Relaxed structures from a DFT study of the C40 NbSi2(0001) / 6.7 O atoms per nm² / C40 NbSi2(0001) junction

They can include metastable forms and reference structures, such as a clean host or a free molecule. Learned potentials proposed many of the starting structures, and made any amorphous part.

The stack (Nb32O4Si64), relaxed in r2SCAN under constraints:
100
Lattice="8.3041 0 0 -4.1521 7.1916 0 0 0 36" pbc="T T F"
Nb 4.152 0 6.5
Si 6.886 0.059 6.5
Si 5.57 2.338 6.5
Nb 0 2.397 6.5
Si 2.734 2.456 6.5
Si 1.418 4.736 6.5
Nb 4.152 4.794 6.5
Si -1.418 4.853 6.5
Si -2.734 7.133 6.5
Nb 2.076 1.199 8.694
Si 4.912 1.199 8.694
Si 7.544 1.199 8.694
Nb -2.076 3.596 8.694
Si 0.76 3.596 8.694
Si 3.392 3.596 8.694
Si -3.392 5.993 8.694
Si -0.76 5.993 8.694
Nb 2.076 5.993 8.694
Nb 0.004 0.001 10.888
Si 5.542 0.056 10.872
Si 6.885 2.338 10.88
Nb 4.136 2.393 10.897
Si 1.418 2.454 10.884
Si 2.744 4.732 10.881
Nb 0.01 4.792 10.893
Si -2.738 4.859 10.881
Si -1.419 7.137 10.89
Si -1.421 4.882 13.049
Si 2.68 7.187 12.993
Nb 4.132 0.005 13.102
Si 5.569 2.335 13.054
Nb -0.018 2.404 13.079
Si 2.72 2.44 13.127
Si 1.446 4.721 13.095
Nb 4.172 4.777 13.098
Si -2.724 7.158 13.108
Si 7.415 1.092 15.121
Nb -2.072 3.607 15.15
Si 0.668 3.716 15.224
Si 4.843 1.212 15.29
Si 3.597 3.511 15.336
Si -0.658 5.877 15.311
Nb 2.115 5.977 15.27
Si -3.474 6.079 15.296
Nb 2.003 1.261 15.376
O -0.103 1.395 16.624
O 6.223 2.9 17.26
Nb 2.164 3.713 17.431
Si 0.593 6.094 17.404
Si 3.596 5.876 17.5
Nb -2.079 6.06 17.549
Si 3.347 1.188 17.602
Si 4.787 3.805 17.65
Si -0.848 2.088 17.867
O 0.323 3 18.548
O 6.818 1.049 18.928
Si 5.292 0.301 19.448
Si 2.614 0.171 19.746
Nb 0.049 5.014 19.681
Nb 3.92 2.516 19.813
Si -2.639 4.657 19.776
Si 2.664 4.951 19.777
Si 1.346 2.29 19.93
Nb -4.09 7.09 19.888
Nb 4.169 0.101 21.886
Si 5.579 2.448 21.885
Si 1.382 4.819 21.949
Si -1.348 4.888 21.918
Nb 4.142 4.902 21.944
Si 1.431 0.013 22.023
Si 6.892 0.189 21.972
Si 2.705 2.604 22.034
Nb 0.004 2.478 22.062
Si 4.888 1.32 24.11
Nb -2.096 3.707 24.148
Si -0.756 6.1 24.134
Nb 2.05 6.098 24.149
Nb 2.059 1.304 24.17
Si 7.514 1.297 24.18
Si 0.737 3.706 24.175
Si 3.393 3.718 24.174
Si -3.419 6.082 24.169
Si 2.719 0.047 26.351
Nb -0.015 0.106 26.351
Si 5.555 0.164 26.351
Si 6.871 2.444 26.351
Nb 4.137 2.503 26.351
Si 1.403 2.562 26.351
Si 2.719 4.841 26.351
Nb -0.015 4.9 26.351
Si -2.749 4.959 26.351
Si 1.403 0.047 28.545
Nb 4.137 0.106 28.545
Si 6.871 0.164 28.545
Si 5.555 2.444 28.545
Nb -0.015 2.503 28.545
Si 2.719 2.562 28.545
Si 1.403 4.841 28.545
Nb 4.137 4.9 28.545
Si -1.433 4.959 28.545

One of the parted halves (Nb14O2Si28), relaxed in r2SCAN with the first 18 atoms held:
44
Lattice="8.3041 0 0 -4.1521 7.1916 0 0 0 36" pbc="T T F"
Nb 4.152 0 6.5
Si 6.886 0.059 6.5
Si 5.57 2.338 6.5
Nb 0 2.397 6.5
Si 2.734 2.456 6.5
Si 1.418 4.736 6.5
Nb 4.152 4.794 6.5
Si -1.418 4.853 6.5
Si -2.734 7.133 6.5
Nb 2.076 1.199 8.694
Si 4.912 1.199 8.694
Si 7.544 1.199 8.694
Nb -2.076 3.596 8.694
Si 0.76 3.596 8.694
Si 3.392 3.596 8.694
Si -3.392 5.993 8.694
Si -0.76 5.993 8.694
Nb 2.076 5.993 8.694
Si 5.545 0.074 10.874
Si 6.914 2.336 10.901
Si 1.399 2.447 10.896
Nb 4.166 2.391 10.872
Si 2.731 4.728 10.859
Si -2.741 4.849 10.913
Nb -0.018 4.795 10.878
Si -1.378 7.126 10.87
Nb 4.141 7.183 10.887
Si 2.801 2.479 13.036
Si 1.403 4.798 13.003
Nb 4.089 4.843 13.045
Si -2.689 7.16 12.989
Nb 4.169 0.024 13.098
Si 6.883 0.128 13.103
Nb 0.074 2.361 13.121
Si 5.589 2.455 13.128
Si -1.406 4.616 13.152
Si -2.594 5.702 14.934
Nb 2.384 1.061 15.145
Si 4.185 3.086 15.087
Si 1.724 3.61 15.117
Si -0.081 0.607 15.168
Nb 1.724 6.199 15.211
O 0.042 7.095 15.242
O 7.12 0.08 16.273

One of the parted halves (Nb15O2Si30), relaxed in r2SCAN with the first 18 atoms held:
47
Lattice="8.3041 0 0 -4.1521 7.1916 0 0 0 36" pbc="T T F"
Nb 4.127 0.115 24.04
Si 6.861 0.056 24.04
Si 1.393 0.174 24.04
Nb -0.025 2.512 24.04
Si 2.709 2.454 24.04
Si 5.545 2.571 24.04
Si -1.443 4.851 24.04
Nb 4.127 4.91 24.04
Si 1.393 4.968 24.04
Nb -0.025 0.115 26.234
Si 5.545 0.056 26.234
Si 2.709 0.174 26.234
Si 1.393 2.454 26.234
Nb 4.127 2.512 26.234
Si -1.443 2.571 26.234
Si -2.759 4.851 26.234
Nb -0.025 4.91 26.234
Si 2.709 4.968 26.234
O 4.587 6.401 15.925
O 2.68 0.676 16.1
Si 1.078 0.632 16.459
Si 0.696 4.97 16.892
Nb 3.998 0.088 17.422
Nb 4.238 5.164 17.417
Si 5.492 2.737 17.479
Si 6.563 0.491 17.561
Nb -0.144 2.583 17.564
Si -1.52 4.901 17.575
Si 2.345 3.474 17.702
Nb -0.054 0.126 19.577
Si 2.737 0.19 19.638
Si 5.49 0.018 19.702
Si 1.379 2.374 19.67
Nb 4.097 2.54 19.666
Si 6.809 2.587 19.693
Si -2.787 4.891 19.679
Nb 0.047 4.872 19.659
Si 2.753 4.997 19.667
Si 3.372 1.315 21.841
Si -0.776 3.717 21.849
Si 4.889 3.711 21.847
Nb -2.089 6.114 21.843
Si 3.39 6.13 21.837
Si 0.704 1.289 21.85
Nb 6.198 1.309 21.852
Nb 2.044 3.711 21.85
Si 0.719 6.091 21.868

One of the parted halves (Nb17O4Si33), relaxed in r2SCAN with the first 18 atoms held:
54
Lattice="8.3041 0 0 -4.1521 7.1916 0 0 0 36" pbc="T T F"
Nb 4.127 0.115 24.04
Si 6.861 0.056 24.04
Si 1.393 0.174 24.04
Nb -0.025 2.512 24.04
Si 2.709 2.454 24.04
Si 5.545 2.571 24.04
Si -1.443 4.851 24.04
Nb 4.127 4.91 24.04
Si 1.393 4.968 24.04
Nb -0.025 0.115 26.234
Si 5.545 0.056 26.234
Si 2.709 0.174 26.234
Si 1.393 2.454 26.234
Nb 4.127 2.512 26.234
Si -1.443 2.571 26.234
Si -2.759 4.851 26.234
Nb -0.025 4.91 26.234
Si 2.709 4.968 26.234
O 6.913 2.308 14.418
O -1.972 4.968 14.797
Si -0.464 1.086 15.187
O 4.228 0.037 15.315
Si -3.167 6.036 15.362
Nb 2.394 1.047 15.51
Si -1.525 3.54 15.536
Nb 1.86 6.242 15.452
Si 2.006 3.62 15.561
O 5.292 3.354 16.375
Nb 4.229 0.125 17.437
Si 6.966 0.2 17.413
Nb 0.096 2.43 17.435
Nb 4.012 4.859 17.409
Si 1.305 4.843 17.508
Si 5.644 2.253 17.62
Si 2.753 2.485 17.559
Si -2.667 7.022 17.56
Nb -0.03 0.111 19.645
Si -1.407 2.647 19.644
Si -2.778 4.839 19.582
Si 2.724 4.975 19.638
Si 5.551 0.047 19.678
Si 2.785 0.118 19.658
Si 1.395 2.415 19.67
Nb 4.149 2.477 19.708
Nb -0.027 4.907 19.679
Nb 6.218 1.32 21.849
Nb 2.04 3.716 21.826
Si 4.897 3.726 21.839
Nb -2.114 6.102 21.833
Si 0.725 1.301 21.857
Si 3.357 1.305 21.864
Si -0.784 3.728 21.861
Si 0.73 6.103 21.852
Si 3.367 6.108 21.851

One of the parted halves (Nb12O2Si24), relaxed in r2SCAN with the first 18 atoms held:
38
Lattice="8.3041 0 0 -4.1521 7.1916 0 0 0 36" pbc="T T F"
Nb 4.152 0 6.5
Si 6.886 0.059 6.5
Si 5.57 2.338 6.5
Nb 0 2.397 6.5
Si 2.734 2.456 6.5
Si 1.418 4.736 6.5
Nb 4.152 4.794 6.5
Si -1.418 4.853 6.5
Si -2.734 7.133 6.5
Nb 2.076 1.199 8.694
Si 4.912 1.199 8.694
Si 7.544 1.199 8.694
Nb -2.076 3.596 8.694
Si 0.76 3.596 8.694
Si 3.392 3.596 8.694
Si -3.392 5.993 8.694
Si -0.76 5.993 8.694
Nb 2.076 5.993 8.694
Si 5.537 0.079 10.82
Nb 4.169 2.396 10.815
Si 2.7 4.713 10.839
Si 6.899 2.344 10.932
Nb -0.022 4.782 10.88
Si -2.736 4.887 10.905
Si -1.413 7.126 10.888
Nb 4.155 7.182 10.933
Si 1.412 2.436 10.959
Nb 4.056 4.697 12.943
Nb 4.143 0.048 13.001
Si 2.498 6.795 12.952
Si 2.9 2.34 13.09
Si 5.479 2.396 13.103
Si 1.386 4.549 13.09
Nb -0.004 2.337 13.159
Si -1.533 4.524 13.18
Si -3.038 6.777 13.641
O -1.45 6.125 14.077
O 0.685 0.952 14.448

One of the parted halves (Nb17O2Si34), relaxed in r2SCAN with the first 18 atoms held:
53
Lattice="8.3041 0 0 -4.1521 7.1916 0 0 0 36" pbc="T T F"
Nb 4.127 0.115 24.04
Si 6.861 0.056 24.04
Si 1.393 0.174 24.04
Nb -0.025 2.512 24.04
Si 2.709 2.454 24.04
Si 5.545 2.571 24.04
Si -1.443 4.851 24.04
Nb 4.127 4.91 24.04
Si 1.393 4.968 24.04
Nb -0.025 0.115 26.234
Si 5.545 0.056 26.234
Si 2.709 0.174 26.234
Si 1.393 2.454 26.234
Nb 4.127 2.512 26.234
Si -1.443 2.571 26.234
Si -2.759 4.851 26.234
Nb -0.025 4.91 26.234
Si 2.709 4.968 26.234
O 2.967 2.77 14.398
Si 4.795 6.014 15.12
Si 3.148 4.183 15.207
O 4.115 0.195 15.291
Si -0.41 1.008 15.3
Nb 2.368 1.134 15.334
Nb 1.855 6.312 15.364
Si 0.018 4.415 15.593
Nb 4.109 0.096 17.395
Si 6.808 0.349 17.422
Si 2.767 2.571 17.439
Si -1.481 4.838 17.445
Si -2.804 7.148 17.409
Nb 0.025 2.507 17.466
Si 5.557 2.563 17.5
Si 1.429 4.836 17.495
Nb 4.101 4.876 17.51
Nb -0.038 0.116 19.621
Si 2.731 0.165 19.636
Si 1.402 2.425 19.639
Si 5.493 0.063 19.651
Nb 4.121 2.509 19.691
Si -1.445 2.6 19.651
Si -2.775 4.828 19.68
Nb -0.032 4.919 19.68
Si 2.714 5.003 19.678
Si 0.724 1.308 21.841
Nb 6.207 1.313 21.841
Nb 2.048 3.706 21.837
Nb -2.103 6.111 21.846
Si 3.36 1.307 21.859
Si -0.782 3.709 21.854
Si 4.886 3.709 21.862
Si 0.737 6.107 21.857
Si 3.376 6.121 21.851

One of the parted halves (Nb14O2Si28), relaxed in r2SCAN with the first 18 atoms held:
44
Lattice="8.3041 0 0 -4.1521 7.1916 0 0 0 36" pbc="T T F"
Nb 4.152 0 6.5
Si 6.886 0.059 6.5
Si 5.57 2.338 6.5
Nb 0 2.397 6.5
Si 2.734 2.456 6.5
Si 1.418 4.736 6.5
Nb 4.152 4.794 6.5
Si -1.418 4.853 6.5
Si -2.734 7.133 6.5
Nb 2.076 1.199 8.694
Si 4.912 1.199 8.694
Si 7.544 1.199 8.694
Nb -2.076 3.596 8.694
Si 0.76 3.596 8.694
Si 3.392 3.596 8.694
Si -3.392 5.993 8.694
Si -0.76 5.993 8.694
Nb 2.076 5.993 8.694
Nb 4.155 2.406 10.85
Si 5.525 0.055 10.893
Si 6.909 2.358 10.891
Si 1.43 2.459 10.898
Si 2.754 4.736 10.866
Nb 0.004 4.804 10.86
Si -2.737 4.853 10.87
Si -1.401 7.127 10.912
Nb 4.147 7.188 10.931
Si 5.602 2.493 13.019
Si 1.475 4.762 13.05
Nb 4.147 4.777 13.045
Si 6.855 0.206 13.123
Nb 0.064 2.409 13.082
Si 2.779 2.462 13.11
Si -1.443 4.738 13.109
Si -2.753 7.076 13.137
Nb -0.022 7.183 13.157
Si 0.075 4.323 14.949
O 4.145 0.119 15.247
Nb 2.387 1.05 15.229
Nb 1.881 6.231 15.213
Si -0.438 0.961 15.277
Si 3.17 4.103 15.355
Si 4.799 5.966 15.386
O 2.998 2.685 16.159

One of the parted halves (Nb15O2Si30), relaxed in r2SCAN with the first 18 atoms held:
47
Lattice="8.3041 0 0 -4.1521 7.1916 0 0 0 36" pbc="T T F"
Nb 4.127 0.115 24.04
Si 6.861 0.056 24.04
Si 1.393 0.174 24.04
Nb -0.025 2.512 24.04
Si 2.709 2.454 24.04
Si 5.545 2.571 24.04
Si -1.443 4.851 24.04
Nb 4.127 4.91 24.04
Si 1.393 4.968 24.04
Nb -0.025 0.115 26.234
Si 5.545 0.056 26.234
Si 2.709 0.174 26.234
Si 1.393 2.454 26.234
Nb 4.127 2.512 26.234
Si -1.443 2.571 26.234
Si -2.759 4.851 26.234
Nb -0.025 4.91 26.234
Si 2.709 4.968 26.234
O -0.795 3.595 15.863
O -0.794 6.18 15.936
Si -1.736 4.877 16.295
Nb 4.106 0.073 17.403
Si 1.122 0.19 17.426
Si 2.772 2.408 17.43
Nb -0.074 2.549 17.378
Si 6.856 0.195 17.453
Si 5.344 2.421 17.463
Nb 4.205 4.919 17.466
Si 1.602 4.784 17.611
Si 5.534 0.047 19.636
Si 2.699 0.118 19.562
Si 1.387 2.453 19.636
Si -1.458 2.606 19.574
Si -2.751 4.827 19.613
Nb 0.007 4.889 19.627
Nb -0.051 0.146 19.712
Nb 4.123 2.468 19.72
Si 2.806 4.964 19.692
Si 3.346 1.288 21.85
Nb 6.199 1.313 21.839
Si -0.772 3.716 21.833
Nb 2.046 3.714 21.848
Si 4.89 3.722 21.845
Nb -2.111 6.104 21.836
Si 0.72 6.096 21.827
Si 0.734 1.32 21.864
Si 3.364 6.116 21.875

One of the parted halves (Nb14OSi27), relaxed in r2SCAN with the first 18 atoms held:
42
Lattice="8.3041 0 0 -4.1521 7.1916 0 0 0 36" pbc="T T F"
Nb 4.152 0 6.5
Si 6.886 0.059 6.5
Si 5.57 2.338 6.5
Nb 0 2.397 6.5
Si 2.734 2.456 6.5
Si 1.418 4.736 6.5
Nb 4.152 4.794 6.5
Si -1.418 4.853 6.5
Si -2.734 7.133 6.5
Nb 2.076 1.199 8.694
Si 4.912 1.199 8.694
Si 7.544 1.199 8.694
Nb -2.076 3.596 8.694
Si 0.76 3.596 8.694
Si 3.392 3.596 8.694
Si -3.392 5.993 8.694
Si -0.76 5.993 8.694
Nb 2.076 5.993 8.694
Nb 4.153 2.398 10.833
Nb -0.002 4.792 10.833
Nb 8.303 0 10.936
Si 5.543 0.066 10.885
Si 1.404 2.45 10.91
Si 6.908 2.364 10.916
Si 2.746 4.74 10.912
Si -2.757 4.825 10.919
Si -1.392 7.123 10.885
Si 2.822 2.347 13.038
Si 1.323 4.841 13.042
Si 6.883 0.194 13.107
Nb 0.063 2.421 13.118
Si 5.569 2.501 13.064
Si -1.412 4.691 13.07
Nb 4.088 4.764 13.121
Si -2.734 6.993 13.104
Nb -0.002 7.188 13.136
Si 2.075 3.594 14.948
Nb 2.292 0.946 15.116
Nb 1.863 6.242 15.118
O 4.151 0.003 15.261
Si -0.592 1.033 15.298
Si 4.725 6.172 15.292

One of the parted halves (Nb15O3Si31), relaxed in r2SCAN with the first 18 atoms held:
49
Lattice="8.3041 0 0 -4.1521 7.1916 0 0 0 36" pbc="T T F"
Nb 4.127 0.115 24.04
Si 6.861 0.056 24.04
Si 1.393 0.174 24.04
Nb -0.025 2.512 24.04
Si 2.709 2.454 24.04
Si 5.545 2.571 24.04
Si -1.443 4.851 24.04
Nb 4.127 4.91 24.04
Si 1.393 4.968 24.04
Nb -0.025 0.115 26.234
Si 5.545 0.056 26.234
Si 2.709 0.174 26.234
Si 1.393 2.454 26.234
Nb 4.127 2.512 26.234
Si -1.443 2.571 26.234
Si -2.759 4.851 26.234
Nb -0.025 4.91 26.234
Si 2.709 4.968 26.234
Si 2.055 3.835 15.778
O -0.227 0.696 16.212
O -2.695 5.746 16.494
O 2.472 0.905 16.648
Si 1.053 0.072 17.156
Si -1.301 4.986 17.344
Si 6.819 0.371 17.436
Nb -0.063 2.757 17.449
Si 2.561 2.441 17.523
Si 5.605 2.546 17.455
Nb 4.02 4.646 17.456
Si 1.324 5.108 17.53
Nb 4.239 0.14 17.554
Nb 0.018 0.091 19.567
Si 1.329 2.447 19.636
Nb 4.107 2.522 19.636
Si -2.77 4.861 19.605
Si 5.584 0.044 19.716
Si 2.732 0.153 19.65
Si -1.463 2.597 19.651
Nb -0.045 4.927 19.7
Si 2.715 4.959 19.652
Si 0.724 1.3 21.837
Si 3.367 1.312 21.84
Nb 2.044 3.702 21.84
Si 4.885 3.705 21.84
Nb -2.102 6.11 21.844
Si 3.39 6.117 21.835
Nb 6.221 1.319 21.861
Si -0.787 3.713 21.858
Si 0.741 6.107 21.865

One of the parted halves (Nb12Si25), relaxed in r2SCAN with the first 18 atoms held:
37
Lattice="8.3041 0 0 -4.1521 7.1916 0 0 0 36" pbc="T T F"
Nb 4.152 0 6.5
Si 6.886 0.059 6.5
Si 5.57 2.338 6.5
Nb 0 2.397 6.5
Si 2.734 2.456 6.5
Si 1.418 4.736 6.5
Nb 4.152 4.794 6.5
Si -1.418 4.853 6.5
Si -2.734 7.133 6.5
Nb 2.076 1.199 8.694
Si 4.912 1.199 8.694
Si 7.544 1.199 8.694
Nb -2.076 3.596 8.694
Si 0.76 3.596 8.694
Si 3.392 3.596 8.694
Si -3.392 5.993 8.694
Si -0.76 5.993 8.694
Nb 2.076 5.993 8.694
Nb 0.001 0.001 10.848
Si 5.576 0.086 10.875
Si 6.925 2.338 10.897
Nb 4.16 2.414 10.868
Si 1.413 2.468 10.923
Si 2.741 4.726 10.922
Nb -0.005 4.781 10.868
Si -2.77 4.855 10.895
Si -1.421 7.108 10.875
Nb 4.152 0 12.963
Si 1.423 0.008 13.087
Si 2.795 2.179 13.117
Si 5.65 2.276 13.067
Nb 0.031 2.357 13.07
Nb 4.124 4.828 13.068
Si -1.498 4.912 13.066
Si 1.362 5.015 13.12
Si 2.734 7.183 13.088
Si 2.079 3.595 14.762

One of the parted halves (Nb17O4Si33), relaxed in r2SCAN with the first 18 atoms held:
54
Lattice="8.3041 0 0 -4.1521 7.1916 0 0 0 36" pbc="T T F"
Nb 4.127 0.115 24.04
Si 6.861 0.056 24.04
Si 1.393 0.174 24.04
Nb -0.025 2.512 24.04
Si 2.709 2.454 24.04
Si 5.545 2.571 24.04
Si -1.443 4.851 24.04
Nb 4.127 4.91 24.04
Si 1.393 4.968 24.04
Nb -0.025 0.115 26.234
Si 5.545 0.056 26.234
Si 2.709 0.174 26.234
Si 1.393 2.454 26.234
Nb 4.127 2.512 26.234
Si -1.443 2.571 26.234
Si -2.759 4.851 26.234
Nb -0.025 4.91 26.234
Si 2.709 4.968 26.234
O -1.111 2.273 14.251
O 0.604 4.394 14.486
O -1.965 4.803 14.801
Si -0.815 3.664 15.127
Si -0.525 0.971 15.18
O 4.2 0.07 15.311
Si -3.07 5.879 15.44
Nb 1.814 6.186 15.43
Nb 2.398 1.015 15.529
Si 1.787 3.534 15.51
Nb 4.254 0.193 17.411
Si 6.892 0.309 17.398
Nb 0.112 2.438 17.409
Si 5.588 2.635 17.477
Si 1.323 4.83 17.526
Nb 3.987 4.86 17.459
Si 2.836 2.509 17.555
Si -2.679 7.034 17.575
Nb -0.03 0.101 19.647
Si 2.796 0.104 19.647
Si -1.426 2.609 19.583
Si -2.764 4.818 19.58
Si 5.555 0.058 19.662
Si 1.4 2.412 19.657
Nb 4.161 2.466 19.736
Nb -0.023 4.897 19.69
Si 2.725 4.989 19.651
Si 0.723 1.303 21.845
Nb 6.202 1.32 21.843
Si -0.789 3.714 21.847
Nb 2.039 3.711 21.829
Si 4.895 3.734 21.842
Nb -2.112 6.103 21.838
Si 0.729 6.104 21.848
Si 3.351 1.302 21.871
Si 3.368 6.108 21.853
